Relaxed structures: Pm-3m Cu3Au(100) on Pm-3m BaNbO3(100)

5 cells of Cu3Au(100) on 4 of BaNbO3(100), with [02-1] along [010]; the film is strained by −1.9% and −1.9% in the plane and +2.4% along its normal. The learned potential PET-MAD placed the film on the substrate, for up to three pairs of terminations. DFT then relaxed up to 6 Å on each side of the interface, with the rest of the substrate held and the rest of the film rigid, and the same atoms of each slab alone.

The interface (20 Au, 12 Ba, 60 Cu, 12 Nb and 36 O atoms), relaxed in r2SCAN+rVV10:
140
Lattice="8.1741 0 0 0 8.1741 0 0 0 40.32" pbc="T T F"
O 2.041 2.039 7.362
O 6.128 2.039 7.362
Ba 0.006 4.086 7.447
Ba 4.093 4.086 7.447
O 2.041 6.126 7.362
O 6.128 6.126 7.362
Ba 0.006 8.173 7.447
Ba 4.093 8.173 7.447
O 0 2.042 9.376
Nb 2.043 2.041 9.376
O 4.087 2.042 9.376
Nb 6.13 2.041 9.376
O 2.045 4.084 9.375
O 6.132 4.084 9.375
O 0 6.129 9.376
Nb 2.043 6.128 9.376
O 4.087 6.129 9.376
Nb 6.13 6.128 9.376
O 2.045 8.171 9.375
O 6.132 8.171 9.375
O 2.043 2.043 11.427
O 6.13 2.043 11.427
O 2.043 6.13 11.427
O 6.13 6.13 11.427
Ba 4.085 4.083 11.461
Ba 8.172 4.083 11.461
Ba 4.085 8.17 11.461
Ba 8.172 8.17 11.461
O 0.001 2.038 13.452
Nb 2.043 2.042 13.498
O 4.085 2.045 13.452
Nb 6.13 2.042 13.485
O 2.041 4.088 13.462
O 6.133 4.087 13.452
O 0.001 6.131 13.463
Nb 2.043 6.129 13.508
O 4.085 6.127 13.463
Nb 6.13 6.129 13.498
O 2.045 8.171 13.462
O 6.127 8.171 13.452
O 2.044 2.042 15.494
O 6.131 2.042 15.474
Ba 0.01 4.099 15.53
Ba 4.075 4.096 15.53
O 2.044 6.129 15.531
O 6.131 6.13 15.494
Ba 0.013 8.163 15.53
Ba 4.077 8.16 15.53
O 4.088 1.882 17.449
O 5.971 4.086 17.45
O 6.293 0 17.45
Nb 6.132 2.043 17.5
O 0.001 2.204 17.451
O 2.233 4.088 17.535
O 0.002 5.942 17.534
O 4.087 6.318 17.535
O 1.858 8.172 17.534
Nb 2.045 2.043 17.576
Nb 2.044 6.129 17.624
Nb 6.131 6.13 17.576
Cu 3.049 4.133 19.545
Cu 0.049 5.129 19.545
Cu 4.043 7.13 19.544
Cu 1.048 8.127 19.544
Cu 6.499 0.261 19.591
Cu 4.352 1.677 19.593
Cu 7.916 2.409 19.591
Cu 5.767 3.825 19.592
Cu 2.047 2.043 20.117
Cu 6.134 6.13 20.117
Cu 2.047 6.13 20.553
Au 6.135 2.043 21.505
Au 2.891 0.207 21.595
Au 1.204 3.879 21.596
Au 4.299 5.287 21.596
Au 7.97 6.974 21.595
Cu 0.423 1.263 21.741
Cu 3.673 2.823 21.741
Cu 6.914 4.505 21.741
Cu 5.355 7.755 21.741
Cu 6.966 0.419 23.536
Cu 4.511 1.212 23.536
Cu 2.048 2.043 23.511
Cu 7.759 2.875 23.536
Cu 5.303 3.668 23.536
Cu 6.135 6.13 23.511
Cu 2.829 4.484 23.587
Cu 0.401 5.349 23.587
Cu 3.694 6.912 23.587
Cu 1.266 7.777 23.587
Au 2.865 0.408 25.487
Cu 0.413 1.226 25.487
Au 6.135 2.043 25.487
Cu 3.683 2.861 25.487
Au 1.23 3.678 25.487
Cu 6.952 4.495 25.487
Au 4.5 5.313 25.487
Cu 2.048 6.13 25.487
Au 7.77 6.948 25.487
Cu 5.317 7.765 25.487
Cu 6.952 0.408 27.394
Cu 4.5 1.226 27.394
Cu 2.048 2.043 27.394
Cu 7.77 2.861 27.394
Cu 5.317 3.678 27.394
Cu 2.865 4.495 27.394
Cu 0.413 5.313 27.394
Cu 6.135 6.13 27.394
Cu 3.683 6.948 27.394
Cu 1.23 7.765 27.394
Au 2.866 0.407 29.279
Cu 0.414 1.225 29.288
Au 6.135 2.042 29.279
Cu 3.684 2.86 29.288
Au 1.231 3.677 29.279
Cu 6.954 4.495 29.288
Au 4.5 5.312 29.279
Cu 2.049 6.129 29.288
Au 7.77 6.947 29.279
Cu 5.319 7.764 29.288
Cu 6.958 0.407 31.18
Cu 4.502 1.224 31.18
Cu 2.053 2.042 31.18
Cu 7.772 2.859 31.18
Cu 5.323 3.677 31.18
Cu 2.868 4.494 31.18
Cu 0.418 5.312 31.18
Cu 6.137 6.129 31.18
Cu 3.688 6.947 31.18
Cu 1.233 7.764 31.18
Cu 0.416 1.222 32.952
Cu 3.686 2.857 32.952
Cu 6.956 4.491 32.952
Cu 2.051 6.126 32.952
Cu 5.321 7.761 32.952
Au 2.867 0.404 33.092
Au 6.137 2.039 33.092
Au 1.232 3.674 33.092
Au 4.502 5.308 33.092
Au 7.772 6.943 33.092

The strained slab of Pm-3m Cu3Au(100) alone (20 Au and 60 Cu atoms), relaxed in r2SCAN+rVV10:
80
Lattice="8.1741 0 0 0 8.1741 0 0 0 26.88" pbc="T T F"
Cu 6.957 0.41 6.728
Cu 4.505 1.227 6.728
Cu 2.053 2.045 6.728
Cu 7.774 2.862 6.728
Cu 5.322 3.679 6.728
Cu 2.87 4.497 6.728
Cu 0.418 5.314 6.728
Cu 6.14 6.131 6.728
Cu 3.687 6.949 6.728
Cu 1.235 7.766 6.728
Au 2.87 0.41 8.6
Cu 0.418 1.227 8.577
Au 6.139 2.045 8.6
Cu 3.687 2.862 8.577
Au 1.235 3.68 8.6
Cu 6.957 4.497 8.577
Au 4.505 5.314 8.6
Cu 2.052 6.132 8.577
Au 7.774 6.949 8.6
Cu 5.322 7.767 8.577
Cu 6.957 0.41 10.529
Cu 4.505 1.228 10.529
Cu 2.052 2.045 10.529
Cu 7.774 2.863 10.529
Cu 5.322 3.68 10.529
Cu 2.87 4.498 10.529
Cu 0.417 5.315 10.529
Cu 6.139 6.133 10.529
Cu 3.687 6.95 10.529
Cu 1.235 7.767 10.529
Au 2.87 0.411 12.465
Cu 0.418 1.228 12.465
Au 6.14 2.046 12.465
Cu 3.687 2.863 12.465
Au 1.235 3.68 12.465
Cu 6.957 4.498 12.465
Au 4.505 5.315 12.465
Cu 2.053 6.133 12.465
Au 7.774 6.95 12.465
Cu 5.322 7.768 12.465
Cu 6.957 0.411 14.372
Cu 4.505 1.228 14.372
Cu 2.053 2.046 14.372
Cu 7.774 2.863 14.372
Cu 5.322 3.68 14.372
Cu 2.87 4.498 14.372
Cu 0.418 5.315 14.372
Cu 6.14 6.133 14.372
Cu 3.687 6.95 14.372
Cu 1.235 7.768 14.372
Au 2.87 0.41 16.257
Cu 0.419 1.228 16.266
Au 6.14 2.045 16.257
Cu 3.689 2.862 16.266
Au 1.236 3.68 16.257
Cu 6.959 4.497 16.266
Au 4.505 5.314 16.257
Cu 2.054 6.132 16.266
Au 7.775 6.949 16.257
Cu 5.324 7.767 16.266
Cu 6.963 0.41 18.158
Cu 4.507 1.227 18.158
Cu 2.058 2.045 18.158
Cu 7.777 2.862 18.158
Cu 5.328 3.68 18.158
Cu 2.872 4.497 18.158
Cu 0.423 5.314 18.158
Cu 6.142 6.132 18.158
Cu 3.693 6.949 18.158
Cu 1.238 7.766 18.158
Cu 0.421 1.224 19.929
Cu 3.691 2.859 19.929
Cu 6.961 4.494 19.929
Cu 2.056 6.129 19.929
Cu 5.326 7.764 19.929
Au 2.872 0.406 20.07
Au 6.142 2.041 20.07
Au 1.237 3.676 20.07
Au 4.507 5.311 20.07
Au 7.776 6.946 20.07

The interface (20 Au, 12 Ba, 60 Cu, 12 Nb and 36 O atoms), relaxed in r2SCAN+rVV10:
140
Lattice="8.1741 0 0 0 8.1741 0 0 0 40.32" pbc="T T F"
O 0.001 2.045 6.843
O 4.088 2.045 6.843
O 2.042 4.086 6.842
O 6.129 4.086 6.842
O 0.001 6.132 6.843
O 4.088 6.132 6.843
O 2.042 8.173 6.842
O 6.129 8.173 6.842
Nb 2.044 2.044 6.911
Nb 6.131 2.044 6.911
Nb 2.044 6.131 6.911
Nb 6.131 6.131 6.911
O 2.045 2.043 8.848
O 6.132 2.043 8.848
Ba 4.085 4.085 8.805
Ba 8.172 4.085 8.805
O 2.045 6.13 8.848
O 6.132 6.13 8.848
Ba 4.085 8.173 8.805
Ba 8.172 8.173 8.805
O 2.046 0 10.904
O 6.133 0 10.904
O 0.002 2.044 10.905
Nb 2.045 2.043 10.91
O 4.089 2.044 10.905
Nb 6.132 2.043 10.91
O 2.046 4.087 10.904
O 6.133 4.087 10.904
O 0.002 6.131 10.905
Nb 2.045 6.13 10.91
O 4.089 6.131 10.905
Nb 6.132 6.13 10.91
Ba 0 0 12.974
Ba 4.088 0 12.971
O 2.043 2.041 12.96
O 6.127 2.045 12.96
Ba 0.001 4.087 12.973
Ba 4.087 4.087 12.974
O 2.046 6.129 12.961
O 6.134 6.134 12.96
O 6.132 0.004 14.982
Nb 2.037 2.048 15.042
O 4.083 2.046 14.983
O 8.17 2.046 14.974
Nb 6.133 2.05 15.041
O 2.041 4.085 14.978
O 6.131 4.091 14.975
O 0.003 6.13 14.98
Nb 2.039 6.127 15.042
O 4.09 6.129 14.979
Nb 6.134 6.127 15.041
O 2.041 8.172 14.982
O 2.025 2.032 16.927
O 6.123 2.059 16.926
O 2.06 6.117 16.928
O 6.141 6.141 16.926
Ba 4.086 8.165 17.117
Ba 8.168 0.017 17.197
Ba 4.077 4.08 17.201
Ba 8.172 4.103 17.246
Au 7.208 1.782 20.176
Au 2.286 3.418 20.187
Au 5.572 5.038 20.191
Au 0.651 6.668 20.198
Au 3.928 0.144 20.271
Cu 1.483 0.957 20.322
Cu 4.748 2.587 20.336
Cu 3.111 5.869 20.306
Cu 6.376 7.498 20.323
Cu 8.014 4.227 20.415
Cu 8.014 0.145 22.127
Cu 5.583 0.957 22.142
Cu 3.111 1.793 22.145
Cu 0.659 2.577 22.14
Cu 6.369 3.408 22.142
Cu 3.926 4.232 22.127
Cu 1.493 5.045 22.145
Cu 7.196 5.877 22.147
Cu 4.744 6.663 22.14
Cu 2.279 7.497 22.142
Cu 1.477 0.959 24.042
Cu 4.746 2.593 24.041
Cu 8.016 4.228 24.032
Cu 3.11 5.864 24.043
Cu 6.38 7.497 24.042
Au 3.929 0.14 24.065
Au 7.198 1.776 24.071
Au 2.294 3.41 24.071
Au 5.562 5.045 24.071
Au 0.659 6.682 24.071
Cu 8.016 0.141 25.992
Cu 5.563 0.959 25.992
Cu 3.111 1.776 25.992
Cu 0.659 2.594 25.992
Cu 6.381 3.411 25.992
Cu 3.929 4.228 25.992
Cu 1.476 5.046 25.992
Cu 7.198 5.863 25.992
Cu 4.746 6.681 25.992
Cu 2.294 7.498 25.992
Au 3.929 0.141 27.899
Cu 1.476 0.959 27.899
Au 7.198 1.776 27.899
Cu 4.746 2.594 27.899
Au 2.294 3.411 27.899
Cu 8.016 4.228 27.899
Au 5.563 5.046 27.899
Cu 3.111 5.863 27.899
Au 0.659 6.681 27.899
Cu 6.381 7.498 27.899
Cu 8.01 0.137 29.794
Cu 5.562 0.957 29.793
Cu 3.105 1.772 29.794
Cu 0.658 2.592 29.793
Cu 6.375 3.407 29.794
Cu 3.928 4.227 29.793
Cu 1.47 5.042 29.794
Cu 7.197 5.861 29.793
Cu 4.74 6.677 29.794
Cu 2.293 7.496 29.793
Au 3.93 0.14 31.693
Cu 1.476 0.957 31.703
Au 7.2 1.775 31.693
Cu 4.746 2.592 31.703
Au 2.295 3.409 31.693
Cu 8.016 4.227 31.703
Au 5.565 5.044 31.693
Cu 3.111 5.861 31.703
Au 0.66 6.679 31.693
Cu 6.381 7.496 31.703
Cu 8.017 0.138 33.553
Cu 5.565 0.954 33.553
Cu 3.113 1.772 33.553
Cu 0.661 2.589 33.553
Cu 6.382 3.407 33.553
Cu 3.93 4.223 33.553
Cu 1.478 5.042 33.553
Cu 7.2 5.858 33.553
Cu 4.747 6.677 33.553
Cu 2.296 7.493 33.553

The strained slab of Pm-3m Cu3Au(100) alone (20 Au and 60 Cu atoms), relaxed in r2SCAN+rVV10:
80
Lattice="8.1741 0 0 0 8.1741 0 0 0 26.88" pbc="T T F"
Au 3.92 0.145 6.735
Au 7.19 1.78 6.735
Au 2.285 3.415 6.735
Au 5.555 5.05 6.735
Au 0.65 6.684 6.735
Cu 1.468 0.962 6.851
Cu 4.737 2.597 6.851
Cu 8.007 4.232 6.851
Cu 3.103 5.867 6.851
Cu 6.372 7.502 6.851
Cu 8.007 0.145 8.642
Cu 5.555 0.962 8.641
Cu 3.103 1.78 8.642
Cu 0.65 2.597 8.642
Cu 6.372 3.415 8.642
Cu 3.92 4.232 8.641
Cu 1.468 5.05 8.642
Cu 7.189 5.867 8.642
Cu 4.737 6.684 8.642
Cu 2.285 7.502 8.642
Au 3.92 0.146 10.582
Cu 1.468 0.963 10.552
Au 7.189 1.78 10.583
Cu 4.737 2.598 10.552
Au 2.285 3.415 10.583
Cu 8.007 4.233 10.551
Au 5.555 5.05 10.583
Cu 3.103 5.868 10.552
Au 0.65 6.685 10.583
Cu 6.372 7.503 10.552
Cu 8.007 0.146 12.511
Cu 5.555 0.964 12.511
Cu 3.103 1.781 12.511
Cu 0.65 2.598 12.511
Cu 6.372 3.416 12.511
Cu 3.92 4.233 12.511
Cu 1.468 5.051 12.511
Cu 7.19 5.868 12.511
Cu 4.737 6.686 12.511
Cu 2.285 7.503 12.511
Au 3.92 0.146 14.418
Cu 1.468 0.964 14.418
Au 7.19 1.781 14.418
Cu 4.737 2.598 14.418
Au 2.285 3.416 14.418
Cu 8.007 4.233 14.418
Au 5.555 5.051 14.418
Cu 3.103 5.868 14.418
Au 0.65 6.686 14.418
Cu 6.372 7.503 14.418
Cu 8.001 0.142 16.313
Cu 5.554 0.962 16.312
Cu 3.097 1.777 16.313
Cu 0.649 2.597 16.312
Cu 6.366 3.412 16.313
Cu 3.919 4.231 16.312
Cu 1.462 5.047 16.313
Cu 7.189 5.866 16.312
Cu 4.731 6.681 16.313
Cu 2.284 7.501 16.312
Au 3.921 0.145 18.212
Cu 1.468 0.962 18.222
Au 7.191 1.78 18.212
Cu 4.737 2.597 18.222
Au 2.287 3.414 18.212
Cu 8.007 4.231 18.222
Au 5.556 5.049 18.212
Cu 3.103 5.866 18.222
Au 0.652 6.684 18.212
Cu 6.372 7.501 18.222
Cu 8.008 0.142 20.073
Cu 5.557 0.959 20.072
Cu 3.104 1.777 20.073
Cu 0.652 2.594 20.072
Cu 6.374 3.412 20.073
Cu 3.922 4.228 20.072
Cu 1.469 5.047 20.073
Cu 7.192 5.863 20.072
Cu 4.739 6.682 20.073
Cu 2.287 7.498 20.072

The interface (20 Au, 12 Ba, 60 Cu, 12 Nb and 36 O atoms), relaxed in r2SCAN+rVV10:
140
Lattice="8.1741 0 0 0 8.1741 0 0 0 40.32" pbc="T T F"
O 2.041 2.039 7.144
O 6.128 2.039 7.144
O 2.041 6.126 7.144
O 6.128 6.126 7.144
Ba 0.006 4.086 7.229
Ba 4.093 4.086 7.229
Ba 0.006 8.173 7.229
Ba 4.093 8.173 7.229
O 0 2.042 9.158
Nb 2.043 2.041 9.158
O 4.087 2.042 9.158
Nb 6.13 2.041 9.158
O 2.045 4.084 9.157
O 6.132 4.084 9.157
O 0 6.129 9.158
Nb 2.043 6.128 9.158
O 4.087 6.129 9.158
Nb 6.13 6.128 9.158
O 2.045 8.171 9.157
O 6.132 8.171 9.157
O 2.043 2.043 11.209
O 6.13 2.043 11.209
Ba 4.085 4.083 11.243
Ba 8.172 4.083 11.243
O 2.043 6.13 11.209
O 6.13 6.13 11.209
Ba 4.085 8.17 11.243
Ba 8.172 8.17 11.243
O 2.042 0.003 13.247
O 4.08 2.04 13.239
O 8.166 2.041 13.25
O 2.042 4.089 13.242
O 6.128 4.079 13.241
O 0.004 6.126 13.247
O 4.09 6.127 13.242
O 6.127 8.165 13.249
Nb 2.036 2.049 13.275
Nb 6.119 2.035 13.274
Nb 2.05 6.133 13.274
Nb 6.133 6.118 13.276
O 6.09 2.032 15.295
O 2.04 2.075 15.297
Ba 8.17 4.082 15.349
O 2.078 6.133 15.294
O 6.136 6.092 15.3
Ba 8.165 8.169 15.334
Ba 4.084 4.08 15.356
Ba 4.085 8.172 15.351
O 2.027 0.046 17.202
O 8.12 2.024 17.189
O 2.04 4.112 17.227
O 0.054 6.137 17.189
O 4.105 6.127 17.245
O 6.129 8.115 17.186
Nb 2.071 1.999 17.309
O 4.056 2.042 17.275
Nb 6.165 2.075 17.31
O 6.139 4.059 17.285
Nb 2.003 6.083 17.299
Nb 6.082 6.162 17.313
Au 5.886 1.12 19.943
Au 1.001 2.695 19.914
Au 4.218 4.373 19.942
Au 7.456 6.01 19.904
Au 2.568 7.582 19.898
Cu 0.139 0.272 20.047
Cu 3.433 1.879 19.995
Cu 6.697 3.554 19.995
Cu 1.743 5.163 20.073
Cu 5.037 6.836 20.059
Cu 4.213 0.271 21.839
Cu 1.787 1.078 21.841
Cu 5.046 2.734 21.842
Cu 2.604 3.524 21.849
Cu 0.127 4.346 21.837
Cu 5.864 5.178 21.842
Cu 0.941 6.811 21.85
Cu 7.505 1.918 21.854
Cu 3.396 5.997 21.854
Cu 6.686 7.633 21.86
Cu 1.772 5.171 23.744
Cu 5.042 6.81 23.748
Cu 0.138 0.273 23.757
Au 5.855 1.086 23.774
Cu 3.41 1.904 23.755
Au 0.958 2.724 23.777
Cu 6.676 3.54 23.756
Au 4.227 4.36 23.783
Au 7.497 5.987 23.782
Au 2.588 7.628 23.783
Cu 4.225 0.27 25.706
Cu 1.773 1.087 25.706
Cu 7.495 1.904 25.706
Cu 5.042 2.722 25.706
Cu 2.59 3.539 25.706
Cu 0.138 4.357 25.706
Cu 5.86 5.174 25.706
Cu 3.407 5.991 25.706
Cu 0.955 6.809 25.706
Cu 6.677 7.626 25.706
Cu 0.138 0.27 27.612
Au 5.86 1.087 27.612
Cu 3.407 1.904 27.612
Au 0.955 2.722 27.612
Cu 6.677 3.539 27.612
Au 4.225 4.357 27.612
Cu 1.773 5.174 27.612
Au 7.495 5.991 27.612
Cu 5.042 6.809 27.612
Au 2.59 7.626 27.612
Cu 4.224 0.268 29.507
Cu 1.767 1.083 29.507
Cu 7.494 1.903 29.507
Cu 5.036 2.718 29.507
Cu 2.589 3.537 29.507
Cu 0.132 4.353 29.507
Cu 5.859 5.172 29.507
Cu 3.402 5.987 29.507
Cu 0.954 6.807 29.507
Cu 6.671 7.622 29.507
Cu 0.138 0.268 31.417
Au 5.861 1.085 31.407
Cu 3.408 1.903 31.417
Au 0.957 2.72 31.407
Cu 6.677 3.537 31.417
Au 4.226 4.355 31.407
Cu 1.773 5.172 31.417
Au 7.496 5.99 31.407
Cu 5.042 6.807 31.417
Au 2.592 7.625 31.407
Cu 4.227 0.265 33.266
Cu 1.774 1.083 33.267
Cu 7.496 1.9 33.266
Cu 5.044 2.718 33.267
Cu 2.592 3.534 33.266
Cu 0.139 4.353 33.267
Cu 5.862 5.169 33.266
Cu 3.409 5.988 33.267
Cu 0.957 6.804 33.266
Cu 6.679 7.623 33.267
